Relaxed point defects in SnSiTi2Ru4 (P4/mmm)

Each is one defect in a periodic cell, named by the atoms that it adds and removes. Nearby atoms may have rearranged, and its site needn't be the most stable one. Unless it was free, the lattice is the bulk crystal's, which may come from another functional.

Ru in place of one Sn atom (Ru33Si8Sn7Ti16, charge -2, atomic moments summing to 2 μB), relaxed in r2SCAN:
64
Lattice="0 8.6203 -6.1418 8.6203 0 -6.1418 -8.6203 0 -6.1418" pbc="T T T"
Ru -0.008 6.476 -16.767
Ru -2.141 8.616 -16.773
Ru 2.128 8.613 -16.769
Ti -0.007 8.613 -15.377
Ru -0.006 6.448 -13.873
Ru -2.173 8.613 -13.876
Ru 2.158 8.613 -13.875
Sn -0.005 4.269 -12.288
Ti -2.164 6.457 -12.287
Ti 2.152 6.456 -12.287
Sn -4.352 8.615 -12.288
Sn -0.008 8.613 -12.288
Sn 4.338 8.61 -12.288
Ru -4.308 2.145 -10.684
Ru 4.295 2.15 -10.679
Ru -6.478 4.315 -10.681
Ru -2.16 4.293 -10.684
Ru 2.15 4.295 -10.68
Ru 6.457 4.312 -10.677
Ru -0.008 6.448 -10.703
Ru -4.33 6.462 -10.683
Ru 4.31 6.456 -10.679
Ru -2.173 8.615 -10.699
Ru 2.159 8.615 -10.701
Ru -0.009 2.126 -10.635
Si -2.172 2.158 -9.201
Si 2.157 2.159 -9.197
Ti -4.317 4.303 -9.218
Ti -0.007 4.302 -9.22
Ti 4.304 4.303 -9.215
Si -6.461 6.447 -9.198
Si -2.174 6.448 -9.238
Si 2.16 6.446 -9.236
Si 6.446 6.448 -9.196
Ti -4.317 8.615 -9.216
Ti -0.007 8.614 -9.2
Ti 4.304 8.614 -9.217
Ru -4.324 2.149 -7.754
Ru -6.47 4.294 -7.754
Ru -2.163 4.31 -7.757
Ru 2.143 4.313 -7.753
Ru -4.309 6.457 -7.755
Ru -0.006 6.476 -7.811
Ru 4.292 6.462 -7.751
Ru -2.141 8.614 -7.802
Ru 2.128 8.612 -7.809
Ru 4.314 2.145 -7.749
Ru -0.007 2.158 -7.734
Ru 6.461 4.291 -7.749
Ti -6.571 2.044 -6.146
Ti 6.548 2.057 -6.145
Ti -2.166 2.152 -6.146
Ti 2.151 2.151 -6.145
Sn -4.316 4.303 -6.146
Sn -0.01 4.338 -6.146
Sn 4.299 4.305 -6.146
Ti -2.057 6.561 -6.146
Ti 2.047 6.558 -6.147
Ru -0.002 8.601 -6.146
Ru -0.009 2.159 -4.558
Si -2.171 2.158 -3.091
Si 2.158 2.16 -3.095
Ti -0.007 4.302 -3.072
Ru -0.008 2.125 -1.657

Ru in place of one Sn atom (Ru33Si8Sn7Ti16, charge -1, atomic moments summing to 1.1 μB), relaxed in r2SCAN:
64
Lattice="0 8.6203 -6.1418 8.6203 0 -6.1418 -8.6203 0 -6.1418" pbc="T T T"
Ru -0.012 6.473 -16.795
Ru -2.147 8.61 -16.796
Ru 2.133 8.618 -16.794
Ti -0.008 8.613 -15.397
Ru -0.006 6.453 -13.886
Ru -2.168 8.613 -13.887
Ru 2.153 8.612 -13.887
Sn -0.009 4.285 -12.288
Ti -2.163 6.458 -12.287
Ti 2.152 6.455 -12.288
Sn -4.335 8.611 -12.288
Sn -0.008 8.613 -12.288
Sn 4.32 8.615 -12.288
Ru -4.309 2.146 -10.682
Ru -0.004 2.133 -10.652
Ru 4.297 2.146 -10.68
Ru -6.475 4.313 -10.681
Ru -2.16 4.294 -10.681
Ru 2.147 4.297 -10.681
Ru 6.459 4.31 -10.68
Ru -4.328 6.461 -10.682
Ru -0.008 6.453 -10.691
Ru 4.308 6.459 -10.682
Ru -2.167 8.614 -10.688
Ru 2.153 8.613 -10.69
Si -2.169 2.155 -9.208
Si 2.157 2.159 -9.201
Ti -4.317 4.304 -9.214
Ti -0.007 4.303 -9.217
Ti 4.303 4.304 -9.22
Si -2.173 6.448 -9.233
Si 6.447 6.448 -9.202
Si -6.465 6.451 -9.208
Si 2.155 6.451 -9.227
Ti -4.316 8.614 -9.216
Ti -0.007 8.613 -9.179
Ti 4.304 8.614 -9.217
Ru -4.322 2.146 -7.753
Ru 4.313 2.146 -7.751
Ru -6.474 4.296 -7.754
Ru -2.161 4.308 -7.754
Ru 2.145 4.312 -7.754
Ru 6.46 4.293 -7.752
Ru -4.311 6.459 -7.753
Ru -0.011 6.473 -7.782
Ru 4.294 6.46 -7.752
Ru -2.146 8.609 -7.779
Ru 2.134 8.616 -7.783
Ru -0.007 2.153 -7.744
Ti -6.555 2.065 -6.146
Ti 2.149 2.15 -6.146
Ti 6.545 2.063 -6.145
Ti -2.165 2.153 -6.146
Sn -4.318 4.302 -6.146
Sn -0.005 4.32 -6.146
Sn 4.302 4.304 -6.146
Ti -2.081 6.539 -6.146
Ti 2.06 6.546 -6.146
Ru -0.003 8.613 -6.147
Ru -0.009 2.153 -4.549
Si -2.169 2.155 -3.084
Si 2.158 2.159 -3.092
Ti -0.007 4.304 -3.075
Ru -0.003 2.133 -1.64

Ru in place of one Sn atom (Ru33Si8Sn7Ti16, charge -3, atomic moments summing to 1 μB), relaxed in r2SCAN:
64
Lattice="0 8.6203 -6.1418 8.6203 0 -6.1418 -8.6203 0 -6.1418" pbc="T T T"
Ru -2.129 8.614 -16.75
Ru -0.008 6.49 -16.663
Ru 2.117 8.619 -16.745
Ti -0.008 4.297 -15.337
Si -2.181 6.444 -15.312
Si 2.166 6.446 -15.318
Ru 2.168 8.618 -13.857
Ru -0.007 6.441 -13.834
Sn -0.005 4.247 -12.288
Ti -2.168 6.457 -12.287
Ti 2.155 6.457 -12.287
Sn -4.376 8.607 -12.288
Sn 4.363 8.602 -12.288
Ru -4.306 2.144 -10.686
Ru 4.291 2.149 -10.681
Ru -6.483 4.316 -10.672
Ru -2.167 4.287 -10.694
Ru 2.158 4.29 -10.69
Ru 6.462 4.311 -10.668
Ru -0.01 6.441 -10.741
Ru -4.339 6.463 -10.679
Ru 4.321 6.456 -10.674
Ru -0.009 2.1 -10.641
Si -2.181 6.443 -9.263
Si 2.167 6.446 -9.257
Ti -0.007 0.003 -9.195
Si -2.17 2.16 -9.201
Si 2.157 2.164 -9.193
Ti -4.317 4.302 -9.219
Ti -0.008 4.296 -9.24
Ti 4.303 4.302 -9.214
Ti -4.317 8.614 -9.216
Ti 4.304 8.614 -9.217
Ru -0.005 6.489 -7.915
Ru -4.328 2.149 -7.753
Ru -2.158 4.308 -7.766
Ru 2.137 4.314 -7.762
Ru -4.298 6.456 -7.76
Ru 4.283 6.463 -7.755
Ru -2.129 8.613 -7.825
Ru 2.117 8.617 -7.833
Ru -2.182 0 -7.719
Ru 4.316 2.144 -7.747
Ru -0.008 2.175 -7.727
Ru -6.463 4.289 -7.744
Ru 6.454 4.286 -7.741
Sn -0.008 0.005 -6.146
Ti -6.569 2.04 -6.146
Ti 6.554 2.041 -6.146
Ti -2.167 2.16 -6.146
Ti 2.15 2.16 -6.145
Sn -4.299 4.312 -6.147
Sn 4.282 4.314 -6.146
Sn -0.009 4.391 -6.146
Ti -1.977 6.584 -6.147
Ti 1.96 6.591 -6.146
Ru -0.001 8.486 -6.148
Ru -2.182 0.002 -4.573
Ru 2.168 0 -4.576
Ru -0.01 2.176 -4.565
Ti -0.006 0.003 -3.097
Si -2.17 2.161 -3.091
Si 2.157 2.163 -3.099
Ru -0.007 2.101 -1.65

Ru in place of one Sn atom (Ru33Si8Sn7Ti16, charge +1, atomic moments summing to 1 μB), relaxed in r2SCAN:
64
Lattice="0 8.6203 -6.1418 8.6203 0 -6.1418 -8.6203 0 -6.1418" pbc="T T T"
Ru 0.02 6.5 -16.831
Ru 2.12 8.598 -16.832
Ti -0.001 8.619 -15.361
Ru 0 6.46 -13.899
Ru -2.16 8.619 -13.901
Ru 2.159 8.619 -13.901
Sn -0.001 4.302 -12.288
Ti -2.152 6.467 -12.288
Ti 2.158 6.459 -12.288
Sn -0.001 8.619 -12.288
Ru -2.122 0.022 -10.691
Ru -0.024 2.119 -10.688
Ru -4.309 2.15 -10.679
Ru 4.3 2.15 -10.682
Ru -6.47 4.313 -10.678
Ru -2.152 4.307 -10.678
Ru 2.151 4.301 -10.682
Ru 6.468 4.318 -10.682
Ru -4.314 6.468 -10.679
Ru -0.002 6.46 -10.677
Ru 4.317 6.467 -10.683
Si -2.164 2.163 -9.21
Si 2.155 2.155 -9.22
Ti -4.311 4.309 -9.211
Ti -0.001 4.31 -9.216
Ti 4.309 4.309 -9.222
Si -6.458 6.456 -9.211
Si -2.158 6.463 -9.214
Si 2.162 6.456 -9.224
Si 6.463 6.463 -9.22
Ti -0.001 8.619 -9.216
Ru 4.312 2.15 -7.755
Ru -4.319 2.151 -7.751
Ru -0.001 2.159 -7.757
Ru -6.47 4.3 -7.752
Ru -2.153 4.317 -7.752
Ru 2.149 4.311 -7.756
Ru 6.469 4.306 -7.756
Ru -4.303 6.468 -7.751
Ru 4.308 6.469 -7.755
Ru 0.022 6.5 -7.745
Ru 2.12 8.597 -7.745
Sn -4.317 -0.001 -6.146
Sn 4.315 -0.001 -6.147
Ti -6.539 2.081 -6.146
Ti 6.482 2.137 -6.146
Ti -2.161 2.159 -6.146
Ti 2.151 2.152 -6.146
Sn -4.312 4.308 -6.146
Sn -0.001 4.316 -6.146
Sn 4.309 4.309 -6.146
Ti -2.083 6.537 -6.145
Ti 2.136 6.482 -6.148
Ru -2.161 0 -4.533
Ru 2.159 0 -4.534
Ru -0.002 2.159 -4.535
Ti -4.311 -0.001 -3.075
Ti 4.31 0 -3.075
Si -2.165 2.162 -3.082
Si 2.155 2.155 -3.073
Ti -0.001 4.31 -3.075
Ru -2.121 0.02 -1.602
Ru -0.023 2.119 -1.604
Ru 0 0 -0.004

Ru in place of one Si atom (Ru33Si7Sn8Ti16, charge -2, atomic moments summing to 2 μB), relaxed in r2SCAN:
64
Lattice="0 8.6203 -6.1418 8.6203 0 -6.1418 -8.6203 0 -6.1418" pbc="T T T"
Ru -0.013 6.454 -16.821
Ru -2.167 8.61 -16.821
Ru -0.011 6.453 -13.892
Ru 2.132 8.52 -13.874
Ru -2.167 8.608 -13.893
Sn -4.302 4.319 -12.272
Sn 0.004 4.305 -12.279
Ti -2.156 6.465 -12.288
Ti 2.154 6.465 -12.285
Sn -0.01 8.611 -12.272
Ti 2.154 2.154 -12.154
Ru -0.099 2.133 -10.698
Ru -4.321 2.155 -10.678
Ru -6.466 4.301 -10.676
Ru -2.153 4.318 -10.671
Ru 6.475 4.321 -10.679
Ru 2.176 4.409 -10.698
Ru -4.305 6.467 -10.672
Ru -0.009 6.462 -10.672
Ru 4.319 6.476 -10.68
Ru -6.488 8.521 -10.697
Ru -2.159 8.614 -10.671
Ti 0.015 0.014 -9.215
Ti 4.258 0.049 -9.215
Si -2.199 2.155 -9.215
Ru 2.154 2.154 -9.215
Ti -4.313 4.308 -9.215
Ti 0.05 4.26 -9.215
Ti 4.293 4.295 -9.215
Si -6.466 6.421 -9.215
Si -2.156 6.465 -9.215
Si 2.154 6.508 -9.215
Si 6.464 6.465 -9.215
Ru -4.319 2.155 -7.752
Ru -6.466 4.299 -7.753
Ru -2.153 4.316 -7.759
Ru 6.475 4.32 -7.75
Ru -4.303 6.467 -7.758
Ru -0.007 6.462 -7.758
Ru 4.321 6.476 -7.75
Ru -2.159 8.612 -7.758
Ru -0.098 2.133 -7.732
Ru 4.407 2.176 -7.732
Ru 2.176 4.408 -7.733
Ti 2.154 2.155 -6.277
Sn 4.304 0.005 -6.151
Sn -4.302 4.319 -6.158
Sn 0.004 4.305 -6.15
Sn -0.01 8.611 -6.158
Sn -4.317 0.004 -6.138
Ti -2.155 2.155 -6.144
Ti 6.464 2.155 -6.144
Ti -2.156 6.465 -6.141
Ti 2.154 6.465 -6.144
Ru -4.214 2.176 -4.556
Ru 2.154 0.01 -4.536
Ru 0.007 2.154 -4.535
Ti 0.001 0.002 -3.073
Ti 4.307 0.002 -3.073
Si -2.113 2.155 -3.074
Si 2.154 2.155 -3.073
Ti 0.001 4.308 -3.073
Ru 2.153 0.008 -1.612
Ru 0.008 2.154 -1.61

Ru in place of one Si atom (Ru33Si7Sn8Ti16, charge -4), relaxed in r2SCAN:
64
Lattice="0 8.6203 -6.1418 8.6203 0 -6.1418 -8.6203 0 -6.1418" pbc="T T T"
Ru -0.013 6.462 -16.808
Ru -2.16 8.612 -16.806
Ru -0.01 6.463 -13.907
Ru 2.241 8.46 -13.902
Ru -2.159 8.609 -13.908
Sn -0.029 4.329 -12.308
Ti -2.159 6.464 -12.298
Ti 2.15 6.454 -12.285
Ti 6.461 6.463 -12.274
Sn -4.295 8.593 -12.308
Sn 4.325 8.594 -12.265
Sn 0.03 0.031 -12.23
Sn 4.269 4.27 -12.245
Ti 2.136 2.139 -12.062
Ru -4.338 2.146 -10.681
Ru -0.165 2.247 -10.673
Ru -6.476 4.285 -10.679
Ru -2.204 4.334 -10.692
Ru 6.451 4.314 -10.665
Ru 2.075 4.423 -10.67
Ru -4.291 6.419 -10.692
Ru -0.028 6.498 -10.694
Ru 4.309 6.454 -10.666
Ru -6.375 8.456 -10.67
Ru -2.125 8.597 -10.691
Ti 0.119 0.121 -9.218
Ru 2.104 2.104 -9.221
Si -2.239 2.16 -9.214
Ti 4.212 4.213 -9.216
Ti -4.327 4.295 -9.214
Ti -0.043 4.352 -9.215
Si -6.466 6.382 -9.215
Si -2.163 6.46 -9.215
Si 2.142 6.521 -9.214
Si 6.464 6.466 -9.216
Ti -4.272 8.58 -9.215
Ti 4.299 8.616 -9.215
Ru 4.415 2.08 -7.757
Ru -0.16 2.244 -7.758
Ru 6.451 4.312 -7.766
Ru 2.075 4.418 -7.761
Ru 4.311 6.453 -7.765
Ru -4.335 2.145 -7.75
Ru -6.476 4.284 -7.749
Ru -2.203 4.331 -7.739
Ru -4.289 6.42 -7.736
Ru -0.025 6.497 -7.738
Ru -2.125 8.595 -7.737
Ti 2.137 2.138 -6.36
Sn 0.029 0.031 -6.199
Sn 4.269 4.272 -6.184
Ti -2.168 2.152 -6.144
Ti 6.45 2.152 -6.145
Sn -0.028 4.327 -6.123
Ti 2.151 6.452 -6.146
Ru 2.148 0.008 -4.539
Ru -4.201 2.076 -4.53
Ru 0.003 2.151 -4.539
Ti 0.001 0.003 -3.073
Si -2.102 2.144 -3.073
Si 2.144 2.146 -3.072
Ti -0.007 4.301 -3.073
Ru 2.149 0.005 -1.608
Ru 0.004 2.151 -1.605

Ru in place of one Si atom (Ru33Si7Sn8Ti16, charge -1, atomic moments summing to 3 μB), relaxed in r2SCAN:
64
Lattice="0 8.6203 -6.1418 8.6203 0 -6.1418 -8.6203 0 -6.1418" pbc="T T T"
Ru -0.012 6.451 -16.825
Ru 2.134 8.53 -16.815
Ru -2.17 8.611 -16.824
Ti -0.025 8.595 -15.357
Ru -0.01 6.451 -13.888
Ru 2.134 8.529 -13.898
Ru -2.17 8.609 -13.889
Sn -4.31 4.312 -12.28
Sn 0.01 4.299 -12.274
Ti -2.156 6.465 -12.289
Ti 2.154 6.465 -12.285
Ti 6.464 6.465 -12.283
Sn -0.003 8.618 -12.28
Ti 2.153 2.155 -12.159
Ru -0.089 2.135 -10.674
Ru -4.321 2.154 -10.679
Ru 4.396 2.174 -10.674
Ru -6.467 4.3 -10.678
Ru -2.158 4.317 -10.677
Ru 6.478 4.32 -10.682
Ru 2.174 4.4 -10.674
Ru -4.305 6.462 -10.678
Ru -0.009 6.467 -10.678
Ru 4.318 6.479 -10.683
Ru -2.154 8.614 -10.677
Ti 4.303 0.005 -9.215
Si -2.2 2.156 -9.215
Ru 2.154 2.155 -9.215
Ti -4.315 4.306 -9.215
Ti 0.005 4.304 -9.215
Ti 4.333 4.335 -9.215
Si -6.464 6.42 -9.215
Si -2.156 6.465 -9.215
Si 2.152 6.51 -9.215
Si 6.464 6.465 -9.215
Ru -0.089 2.135 -7.756
Ru -4.32 2.154 -7.751
Ru 4.397 2.174 -7.756
Ru -6.467 4.299 -7.751
Ru -2.158 4.316 -7.753
Ru 2.174 4.4 -7.757
Ru -4.303 6.462 -7.752
Ru -0.007 6.468 -7.752
Ru -2.154 8.612 -7.753
Ru 6.478 4.318 -7.747
Ru 4.32 6.479 -7.747
Ti 2.154 2.154 -6.272
Sn 4.298 0.01 -6.156
Sn 0.01 4.299 -6.156
Sn -4.322 0.01 -6.132
Ti -2.156 2.155 -6.144
Ti 6.464 2.155 -6.144
Sn -4.31 4.311 -6.15
Ti 2.154 6.465 -6.144
Sn -0.003 8.618 -6.15
Ru 2.154 0.01 -4.537
Ru 0.007 2.155 -4.537
Ti 0.003 0.003 -3.073
Ti 4.304 0.004 -3.073
Si -2.112 2.153 -3.073
Si 2.154 2.155 -3.073
Ti 0.004 4.305 -3.073
Ru 2.154 0.009 -1.61
Ru 0.009 2.155 -1.609

Ru in place of one Si atom (Ru33Si7Sn8Ti16, charge -3, atomic moments summing to 3 μB), relaxed in r2SCAN:
64
Lattice="0 8.6203 -6.1418 8.6203 0 -6.1418 -8.6203 0 -6.1418" pbc="T T T"
Ru -0.022 6.45 -16.817
Ru -2.172 8.603 -16.816
Ru -0.02 6.45 -13.897
Ru 2.145 8.501 -13.869
Ru -2.172 8.601 -13.898
Sn -0.011 4.306 -12.288
Ti -2.162 6.459 -12.287
Ti 2.148 6.459 -12.285
Sn -4.317 8.611 -12.288
Sn -0.013 8.61 -12.284
Sn 4.304 8.611 -12.285
Ti 2.146 2.149 -12.141
Ru -4.329 2.149 -10.678
Ru -0.12 2.147 -10.705
Ru -6.472 4.294 -10.676
Ru -2.169 4.316 -10.674
Ru 6.464 4.317 -10.674
Ru 2.147 4.415 -10.703
Ru -4.308 6.453 -10.674
Ru -0.021 6.464 -10.675
Ru 4.313 6.467 -10.675
Ru -6.475 8.502 -10.703
Ru -2.158 8.603 -10.673
Ti 0.033 0.036 -9.215
Ti 4.26 0.035 -9.215
Si -2.209 2.148 -9.214
Ru 2.145 2.147 -9.216
Ti -4.32 4.302 -9.215
Ti 0.032 4.262 -9.215
Ti 4.259 4.26 -9.215
Si -6.474 6.413 -9.216
Si -2.164 6.459 -9.215
Si 2.147 6.504 -9.214
Si 6.457 6.459 -9.215
Ti -0.006 8.616 -9.215
Ti 4.3 8.617 -9.215
Ru -4.327 2.15 -7.753
Ru -6.473 4.293 -7.754
Ru -2.169 4.314 -7.756
Ru 6.464 4.315 -7.756
Ru -4.306 6.453 -7.755
Ru -0.019 6.464 -7.756
Ru 4.316 6.467 -7.755
Ru -2.159 8.602 -7.756
Ru -0.119 2.148 -7.725
Ru 4.412 2.149 -7.726
Ru 2.146 4.414 -7.727
Ti 2.147 2.148 -6.289
Ti -2.163 2.149 -6.143
Ti 6.457 2.15 -6.145
Sn -4.316 4.307 -6.146
Sn -0.011 4.306 -6.142
Sn 4.304 4.307 -6.143
Ti -2.163 6.46 -6.142
Ti 2.148 6.459 -6.144
Sn -0.012 8.61 -6.146
Ru -4.21 2.149 -4.563
Ru 2.146 0.004 -4.535
Ru -0.001 2.148 -4.535
Si -2.119 2.149 -3.074
Si 2.146 2.148 -3.073
Ti -0.006 4.301 -3.073
Ru 2.146 0.002 -1.612
Ru 0.001 2.148 -1.611

Ru in place of one Si atom (Ru73Si17Sn18Ti36, charge +2), relaxed in r2SCAN:
144
Lattice="-4.3102 -12.9305 0 -8.6203 8.6203 -6.1418 4.3102 4.3102 -12.2837" pbc="T T T"
Ru -6.464 -0.043 -16.827
Ru -6.466 4.372 -16.835
Ru -4.305 6.47 -16.82
Ru -4.307 10.779 -16.816
Si -6.464 -2.173 -15.356
Ti -8.616 0.003 -15.355
Ti -4.311 0.003 -15.356
Ru -6.464 2.156 -15.353
Ti -4.312 4.309 -15.359
Si -6.464 6.485 -15.358
Si -2.151 6.466 -15.358
Ti -4.309 8.621 -15.357
Ru -2.153 -4.309 -13.896
Ru -8.623 -2.159 -13.894
Ru -4.309 -2.158 -13.895
Ru -6.463 -0.063 -13.878
Ru -2.15 0 -13.894
Ru -8.673 2.155 -13.889
Ru -4.246 2.153 -13.879
Ru 0.009 2.156 -13.895
Ru -2.149 4.315 -13.896
Ru -6.465 4.359 -13.886
Ru -4.311 6.464 -13.897
Ru -0.001 6.468 -13.9
Ru -6.466 8.624 -13.893
Ru -2.154 8.614 -13.894
Ti -6.463 2.151 -12.351
Ti -2.165 -6.467 -12.295
Sn -4.31 -4.31 -12.286
Sn -0.001 -4.305 -12.289
Ti -6.469 -2.167 -12.274
Ti -2.154 -2.154 -12.286
Sn -8.621 -0.002 -12.283
Sn -4.307 -0.003 -12.282
Sn 0.002 0.002 -12.285
Ti -2.142 2.159 -12.276
Ti 2.159 2.16 -12.283
Sn -4.306 4.312 -12.284
Sn 0.001 4.311 -12.286
Ti -6.465 6.481 -12.271
Ti -2.157 6.462 -12.289
Sn -4.311 8.619 -12.285
Ru -4.316 -6.464 -10.677
Ru -0.06 -6.461 -10.692
Ru -6.465 -4.313 -10.675
Ru -2.157 -4.308 -10.677
Ru -8.623 -2.157 -10.672
Ru -4.307 -2.154 -10.674
Ru 0.001 -2.15 -10.676
Ru -6.467 -0.001 -10.679
Ru -2.155 0 -10.675
Ru 2.157 0.008 -10.678
Ru -8.622 2.156 -10.681
Ru -4.308 2.157 -10.68
Ru 0.003 2.155 -10.672
Ru -6.464 4.315 -10.683
Ru -2.153 4.311 -10.673
Ru 2.152 4.307 -10.675
Ru -4.307 6.466 -10.674
Ru -6.465 8.624 -10.671
Si -2.174 -6.465 -9.216
Ti -8.622 -4.308 -9.21
Ti -4.309 -4.309 -9.216
Ti 0.003 -4.312 -9.216
Si -10.775 -2.152 -9.197
Si -6.465 -2.154 -9.215
Si -2.153 -2.154 -9.217
Ti -8.619 0.002 -9.215
Ti -4.313 0.005 -9.218
Ti -0.001 0.001 -9.215
Si -6.464 2.154 -9.234
Si -2.156 2.154 -9.212
Si 2.153 2.156 -9.214
Ti -8.616 4.31 -9.219
Ti -4.311 4.307 -9.219
Ti 0.001 4.308 -9.213
Si -6.464 6.466 -9.215
Si -2.157 6.465 -9.214
Ru -2.154 -8.618 -7.751
Ru -4.317 -6.465 -7.753
Ru -6.464 -4.313 -7.753
Ru -2.157 -4.31 -7.751
Ru -8.617 -2.153 -7.75
Ru -4.308 -2.155 -7.755
Ru -0.001 -2.153 -7.752
Ru -10.772 0.003 -7.752
Ru -6.463 0.005 -7.753
Ru -2.156 0 -7.753
Ru -8.615 2.159 -7.758
Ru -4.313 2.156 -7.753
Ru -0.001 2.155 -7.751
Ru -6.464 4.308 -7.758
Ru -2.155 4.31 -7.752
Ru -8.621 6.466 -7.755
Ru -4.308 6.464 -7.754
Ru -10.775 -4.313 -7.747
Ti -6.448 -2.154 -6.157
Ti -6.463 6.452 -6.158
Ti -2.154 -10.773 -6.142
Sn -4.312 -8.62 -6.143
Ti -6.466 -6.464 -6.142
Ti -2.171 -6.464 -6.13
Sn -8.618 -4.31 -6.147
Sn -4.309 -4.309 -6.144
Sn -0.001 -4.309 -6.141
Ti -2.153 -2.154 -6.147
Ti -10.775 -2.149 -6.085
Sn -8.618 0.004 -6.147
Sn -4.307 0.002 -6.144
Sn 0 0.003 -6.143
Ti -6.465 2.154 -6.146
Ti -2.154 2.156 -6.144
Sn -8.617 4.313 -6.144
Sn -4.308 4.309 -6.145
Ru -6.463 -8.618 -4.535
Ru -2.155 -8.623 -4.535
Ru -8.617 -6.465 -4.536
Ru -4.311 -6.463 -4.533
Ru -6.462 -4.308 -4.537
Ru -2.155 -4.305 -4.535
Ru -8.569 -2.152 -4.541
Ru -4.302 -2.153 -4.534
Ru -0.001 -2.152 -4.534
Ru -6.465 0 -4.537
Ru -2.153 0.002 -4.535
Ru -4.308 2.157 -4.537
Ru 0.004 2.156 -4.535
Ru -6.462 4.309 -4.536
Ti -8.617 -8.619 -3.073
Ti -4.306 -8.623 -3.07
Si -6.466 -6.464 -3.07
Si -2.153 -6.464 -3.073
Ti -4.309 -4.309 -3.072
Si -6.445 -2.153 -3.072
Si -2.151 -2.153 -3.073
Ti -4.309 0.004 -3.075
Ti 0.003 0.006 -3.07
Si -2.152 2.158 -3.075
Ru -4.31 -10.775 -1.608
Ru -4.31 -6.465 -1.614
Ru -2.153 -4.306 -1.612
Ru -2.155 0.002 -1.614
Ti -2.149 -6.451 -0.013
Sn -0.002 0 -0.003

Ti in place of one Ru atom (Ru71Si18Sn18Ti37, charge +2), relaxed in r2SCAN:
144
Lattice="-4.3102 -12.9305 0 -8.6203 8.6203 -6.1418 4.3102 4.3102 -12.2837" pbc="T T T"
Ru -6.488 0.035 -16.82
Ru -6.487 4.273 -16.824
Ru -4.313 6.462 -16.818
Ru -4.308 10.758 -16.823
Si -6.447 -2.17 -15.36
Ti -4.305 -0.012 -15.358
Ti -4.304 4.317 -15.359
Si -6.447 6.478 -15.359
Si -2.153 6.465 -15.359
Ti -4.308 8.608 -15.357
Ti -8.62 -0.141 -15.323
Si -6.33 2.152 -15.313
Ru -8.62 2.155 -14.055
Ru -2.162 -4.305 -13.901
Ru -8.621 -2.161 -13.89
Ru -4.314 -2.155 -13.895
Ru -6.463 -0.004 -13.886
Ru -2.155 -0.001 -13.893
Ru -4.301 2.154 -13.887
Ru 0 2.155 -13.897
Ru -6.463 4.316 -13.888
Ru -2.155 4.31 -13.895
Ru -4.314 6.462 -13.895
Ru -0.005 6.466 -13.895
Ru -6.464 8.62 -13.891
Ru -2.158 8.622 -13.893
Ti -2.187 -6.464 -12.325
Sn -4.311 -4.306 -12.285
Sn 0 -4.316 -12.296
Ti -10.775 -2.155 -12.276
Ti -6.464 -2.157 -12.277
Ti -2.158 -2.156 -12.288
Sn -8.619 0.024 -12.286
Sn -4.305 -0.001 -12.282
Sn 0.002 0.007 -12.292
Ti -6.469 2.154 -12.277
Ti -2.147 2.156 -12.281
Ti 2.155 2.157 -12.29
Sn -8.619 4.288 -12.286
Sn -4.306 4.31 -12.283
Sn 0.001 4.306 -12.285
Ti -6.463 6.465 -12.273
Ti -2.16 6.463 -12.288
Sn -4.31 8.613 -12.279
Ru -4.328 -6.465 -10.681
Ru -6.464 -4.31 -10.676
Ru -2.132 -4.348 -10.679
Ru -8.616 -2.151 -10.682
Ru -4.306 -2.155 -10.675
Ru 0.002 -2.138 -10.682
Ru -6.463 0.002 -10.681
Ru -2.15 -0.002 -10.676
Ru 2.156 -0.001 -10.679
Ru -8.616 2.157 -10.667
Ru -4.309 2.154 -10.68
Ru 0.007 2.157 -10.674
Ru -6.464 4.306 -10.681
Ru -2.153 4.307 -10.675
Ru 2.178 4.34 -10.677
Ru -4.309 6.462 -10.674
Ru -6.464 8.62 -10.677
Ti -0.005 -6.465 -10.504
Si -2.291 -6.461 -9.166
Ti -8.619 -4.311 -9.215
Ti -4.315 -4.299 -9.215
Ti 0.003 -4.164 -9.18
Si -10.774 -2.153 -9.223
Si -6.464 -2.154 -9.215
Si -2.172 -2.141 -9.214
Ti -8.617 -0.002 -9.216
Ti -4.308 0.007 -9.213
Ti 0 0.011 -9.213
Si 2.139 2.141 -9.216
Si -6.461 2.156 -9.211
Si -2.157 2.155 -9.212
Ti -8.619 4.313 -9.215
Ti -4.31 4.308 -9.214
Ti -0.004 4.302 -9.216
Si -6.466 6.462 -9.215
Si -2.164 6.465 -9.211
Ru -10.77 -4.313 -7.758
Ru -6.464 -4.31 -7.751
Ru -8.621 -2.158 -7.755
Ru -4.308 -2.155 -7.754
Ru -10.771 0.004 -7.76
Ru -6.462 0 -7.754
Ru -2.151 0.001 -7.751
Ru -8.623 2.153 -7.753
Ru -4.31 2.155 -7.754
Ru 0.002 2.157 -7.754
Ru -6.465 4.313 -7.754
Ru -2.155 4.313 -7.751
Ru -4.314 6.464 -7.752
Ru -2.154 -8.623 -7.743
Ru -4.321 -6.465 -7.746
Ru -2.155 -4.307 -7.744
Ru -0.002 -2.149 -7.744
Ru -8.623 6.47 -7.748
Ti -10.743 -2.156 -6.182
Sn -8.62 4.303 -6.151
Sn -4.313 -8.62 -6.141
Ti -6.474 -6.466 -6.138
Ti -2.151 -6.464 -6.132
Sn -8.62 -4.314 -6.143
Sn -4.313 -4.308 -6.141
Ti -6.459 -2.155 -6.147
Ti -2.156 -2.152 -6.132
Sn -8.618 0.003 -6.146
Sn -4.308 0 -6.144
Sn 0.001 0.01 -6.137
Ti -6.463 2.153 -6.147
Ti -2.157 2.159 -6.144
Sn -4.311 4.31 -6.144
Ti -6.465 6.464 -6.148
Ru -6.467 -8.619 -4.536
Ru -2.153 -8.617 -4.539
Ru -8.623 -6.464 -4.534
Ru -4.305 -6.463 -4.537
Ru -6.466 -4.312 -4.535
Ru -2.154 -4.313 -4.538
Ru -8.597 -2.155 -4.538
Ru -4.307 -2.155 -4.535
Ru 0.003 -2.158 -4.538
Ru -6.465 0.001 -4.537
Ru -2.154 -0.002 -4.537
Ru -4.309 2.156 -4.537
Ru 0.003 2.158 -4.535
Ru -6.468 4.308 -4.538
Ti -4.311 -8.62 -3.075
Si -6.464 -6.464 -3.075
Si -2.158 -6.464 -3.071
Ti -4.31 -4.312 -3.074
Si -6.455 -2.156 -3.072
Si -2.153 -2.156 -3.076
Ti -4.312 0 -3.076
Ti 0 0 -3.074
Si -2.157 2.155 -3.083
Ti -4.313 4.306 -3.075
Ru -4.314 -10.776 -1.61
Ru -4.315 -6.468 -1.607
Ru -2.155 -4.309 -1.613
Ru -2.162 -0.002 -1.618
Ti -2.154 -6.467 -0.008
Sn -0.001 0.006 -0.011
